Relaxed surfaces of LaAu2Pt3 (R3m)

Miller indices refer to the conventional cell with roughly a = 5.3 Å, c = 13.3 Å. A slab's termination, or an adsorbate's site, needn't be the most stable one. Unless it was free, the lattice is the bulk crystal's, which may come from another functional.

A (10-11) slab (4 Au, 2 La and 6 Pt atoms), relaxed in RPBE with the first 6 atoms held:
12
Lattice="5.5179 0 0 -2.759 4.7717 0 0 0 22.9634" pbc="T T F"
Pt -1.374 2.385 10.638
Pt 1.374 2.385 10.638
Au 0 4.759 10.639
Au 2.759 4.77 12.325
Pt 0 3.179 12.881
La 2.759 1.62 13.44
Au 0 2.963 7.931
Pt 2.759 1.918 8.353
La 0 0.009 8.943
Pt -1.397 4.028 15.012
Pt 1.397 4.028 15.012
Au 0 1.626 15.273

A (10-11) slab (4 Au, 2 La and 6 Pt atoms), relaxed in RPBE with the first 6 atoms held:
12
Lattice="5.5179 0 0 -2.759 4.7717 0 0 0 22.9634" pbc="T T F"
Au 0 2.963 6.681
Pt 2.759 1.918 7.103
La 0 0.009 7.693
Pt -1.374 2.385 9.388
Pt 1.374 2.385 9.388
Au 0 4.759 9.389
Au 0 0.026 10.962
Pt 0 3.07 11.604
La 2.759 1.605 12.221
Pt -1.395 3.995 13.724
Pt 1.395 3.995 13.724
Au 0 1.587 14.03

A (10-11) slab (4 Au, 2 La and 6 Pt atoms), relaxed in RPBE with the first 6 atoms held:
12
Lattice="5.5179 0 0 -2.759 4.7717 0 0 0 22.9634" pbc="T T F"
Au 0 1.626 6.44
Pt -1.397 4.028 6.702
Pt 1.397 4.028 6.702
La 2.759 1.62 8.273
Pt 0 3.179 8.832
Au 2.759 4.77 9.389
Pt 1.373 2.353 10.992
Pt 4.145 2.353 10.992
Au 0 4.739 11.172
La 0 0.014 12.759
Pt 2.759 1.958 13.317
Au 0 2.954 13.754

A (10-11) slab with O added as an adsorbate (12 Au, 6 La, 1 O and 18 Pt atoms), relaxed in RPBE with the first 18 atoms held:
37
Lattice="0 9.5434 0 -8.2769 4.7717 0 0 0 22.9634" pbc="T T F"
Au 0 1.626 6.44
Au -2.759 6.398 6.44
Au -5.518 11.169 6.44
Pt -6.915 4.028 6.702
Pt -4.121 4.028 6.702
Pt -1.397 4.028 6.702
Pt -6.88 8.8 6.702
Pt -4.156 8.8 6.702
Pt -1.362 8.8 6.702
La -2.759 1.62 8.273
La -5.518 6.392 8.273
La 0 6.392 8.273
Pt 0 3.179 8.832
Pt -2.759 7.951 8.832
Pt -5.518 12.722 8.832
Au -2.759 4.77 9.389
Au -5.518 9.542 9.389
Au 0 9.542 9.389
Pt -6.89 7.084 10.936
Pt -1.367 2.321 10.962
Pt -4.134 7.084 11.003
Pt -1.373 7.093 10.971
Pt -6.869 11.823 10.968
Pt -4.138 11.836 11.007
Au -5.478 4.68 11.133
Au -8.259 9.464 11.181
Au -2.807 9.475 11.213
La -8.272 4.78 12.729
La -2.742 4.798 12.8
La -5.597 9.425 13.019
Pt -2.606 2.005 13.322
Pt -5.651 6.387 13.254
Pt -8.235 11.447 13.281
Au -2.542 7.838 13.744
Au -5.484 12.544 13.658
Au -0.201 2.791 14.173
O -6.27 7.907 14.52

A (10-11) slab with O added as an adsorbate (12 Au, 6 La, 1 O and 18 Pt atoms), relaxed in RPBE with the first 18 atoms held:
37
Lattice="0 9.5434 0 -8.2769 4.7717 0 0 0 22.9634" pbc="T T F"
Au 0 1.626 6.44
Au -2.759 6.398 6.44
Au -5.518 11.169 6.44
Pt -6.915 4.028 6.702
Pt -4.121 4.028 6.702
Pt -1.397 4.028 6.702
Pt -6.88 8.8 6.702
Pt -4.156 8.8 6.702
Pt -1.362 8.8 6.702
La -2.759 1.62 8.273
La -5.518 6.392 8.273
La 0 6.392 8.273
Pt 0 3.179 8.832
Pt -2.759 7.951 8.832
Pt -5.518 12.722 8.832
Au -2.759 4.77 9.389
Au -5.518 9.542 9.389
Au 0 9.542 9.389
Pt -1.38 2.328 10.976
Pt -6.892 7.085 10.963
Pt -4.144 7.085 10.963
Pt -1.379 7.1 10.976
Pt -6.884 11.839 10.971
Pt -4.152 11.839 10.971
Au -5.518 4.685 11.099
Au -8.245 9.466 11.201
Au -2.791 9.466 11.201
La -8.254 4.843 12.771
La -2.782 4.843 12.771
La -5.518 9.471 13.054
Pt -5.518 6.35 13.243
Pt -2.767 1.903 13.276
Pt -8.269 11.447 13.276
Au -5.518 12.618 13.655
Au -0.353 3.178 13.885
Au -2.406 7.95 13.885
O -5.518 7.852 14.531

A (10-11) slab (12 Au, 6 La and 18 Pt atoms), relaxed in RPBE with the first 18 atoms held:
36
Lattice="0 9.5434 0 -8.2769 4.7717 0 0 0 22.9634" pbc="T T F"
Au 0 1.626 6.44
Au -2.759 6.398 6.44
Au -5.518 11.169 6.44
Pt -6.915 4.028 6.702
Pt -4.121 4.028 6.702
Pt -1.397 4.028 6.702
Pt -6.88 8.8 6.702
Pt -4.156 8.8 6.702
Pt -1.362 8.8 6.702
La -2.759 1.62 8.273
La -5.518 6.392 8.273
La 0 6.392 8.273
Pt 0 3.179 8.832
Pt -2.759 7.951 8.832
Pt -5.518 12.722 8.832
Au -2.759 4.77 9.389
Au -5.518 9.542 9.389
Au 0 9.542 9.389
Pt -1.375 2.355 10.991
Pt -6.904 7.127 10.991
Pt -4.134 7.127 10.992
Pt -1.386 7.126 10.991
Pt -6.893 11.898 10.991
Pt -4.145 11.899 10.992
Au -5.519 4.741 11.169
Au -0.001 4.74 11.171
Au -2.759 9.513 11.17
La -0.001 0.011 12.757
La -2.762 4.787 12.755
La -5.517 9.557 12.755
Pt -2.757 1.957 13.32
Pt -5.523 6.728 13.32
Pt -0.001 6.727 13.319
Au -0.002 2.954 13.747
Au -2.761 7.734 13.745
Au -5.518 12.503 13.744

A (0001) slab (4 Au, 2 La and 6 Pt atoms), relaxed in RPBE with the first 6 atoms held:
12
Lattice="5.5179 0 0 -2.759 4.7787 0 0 0 22.9501" pbc="T T F"
Pt 1.374 0.793 10.632
Pt 4.144 0.793 10.632
Pt 2.759 3.192 10.632
Au 0 3.186 12.318
Au 0 0 12.87
La 2.759 1.593 13.474
Au 0 0 8.103
Au 2.759 1.593 8.262
La 0 3.186 9.076
Pt 0 1.619 15.053
Pt -1.357 3.969 15.053
Pt 1.357 3.969 15.053

A (0001) slab (4 Au, 2 La and 6 Pt atoms), relaxed in RPBE with the first 6 atoms held:
12
Lattice="5.5179 0 0 -2.759 4.7787 0 0 0 22.9501" pbc="T T F"
Au 0 0 6.853
Au 2.759 1.593 7.012
La 0 3.186 7.826
Pt 1.374 0.793 9.382
Pt 4.144 0.793 9.382
Pt 2.759 3.192 9.382
Au 0 3.186 11.039
Au 0 0 11.615
La 2.759 1.593 12.334
Pt 0 1.618 13.822
Pt -1.358 3.97 13.822
Pt 1.358 3.97 13.822

A (0001) slab with O added as an adsorbate (12 Au, 6 La, 1 O and 18 Pt atoms), relaxed in RPBE with the first 18 atoms held:
37
Lattice="0 9.5573 0 -8.2769 4.7787 0 0 0 22.9501" pbc="T T F"
Au 0 0 6.853
Au -2.759 4.779 6.853
Au -5.518 9.557 6.853
Au -2.759 1.593 7.012
Au -5.518 6.372 7.012
Au 0 6.372 7.012
La -5.518 3.186 7.826
La 0 3.186 7.826
La -2.759 7.964 7.826
Pt -1.374 0.793 9.382
Pt -2.759 3.192 9.382
Pt -6.903 5.572 9.382
Pt -4.133 5.572 9.382
Pt -1.385 5.572 9.382
Pt -5.518 7.971 9.382
Pt 0 7.971 9.382
Pt -6.892 10.351 9.382
Pt -4.144 10.351 9.382
Au -5.518 3.186 10.907
Au 0 3.186 10.992
Au -2.759 7.964 10.992
Au -8.193 4.73 11.643
Au -2.843 4.73 11.643
Au -5.518 9.654 11.643
La -2.729 1.575 12.294
La -5.518 6.407 12.294
La -0.03 6.354 12.294
Pt -1.359 3.937 13.798
Pt -8.248 6.412 13.798
Pt -2.788 6.412 13.798
Pt -1.4 8.716 13.798
Pt -6.947 8.766 13.798
Pt -4.089 8.766 13.798
Pt -6.955 4.015 14.006
Pt -4.081 4.015 14.006
Pt -5.518 11.084 14.006
O -5.518 3.186 15.2

A (0001) slab with O added as an adsorbate (12 Au, 6 La, 1 O and 18 Pt atoms), relaxed in RPBE with the first 18 atoms held:
37
Lattice="0 9.5573 0 -8.2769 4.7787 0 0 0 22.9501" pbc="T T F"
Pt 0 1.619 6.647
Pt -6.874 3.969 6.647
Pt -4.161 3.969 6.647
Pt -1.357 3.969 6.647
Pt -2.759 6.398 6.647
Pt -6.92 8.748 6.647
Pt -4.115 8.748 6.647
Pt -1.402 8.748 6.647
Pt -5.518 11.177 6.647
La -2.759 1.593 8.226
La -5.518 6.372 8.226
La 0 6.372 8.226
Au 0 0 8.83
Au -2.759 4.779 8.83
Au -5.518 9.557 8.83
Au -5.518 3.186 9.382
Au 0 3.186 9.382
Au -2.759 7.964 9.382
Pt -6.884 5.731 10.949
Pt -1.407 0.959 10.959
Pt -1.411 5.729 11.034
Pt -6.896 10.514 10.993
Pt -4.135 5.736 11.111
Pt -0.033 8.103 11.139
Pt -4.147 10.487 11.08
Pt -2.821 3.333 11.164
Pt -5.468 8.102 11.212
La -8.238 8.015 12.597
La -5.614 3.367 12.654
La -2.624 8.271 12.968
Au -2.719 1.852 13.439
Au -0.006 6.289 13.407
Au -5.682 6.324 13.486
Au -2.684 4.923 13.621
Au -5.679 9.794 13.607
Au -8.038 5.333 14.316
O -1.872 9.602 14.532
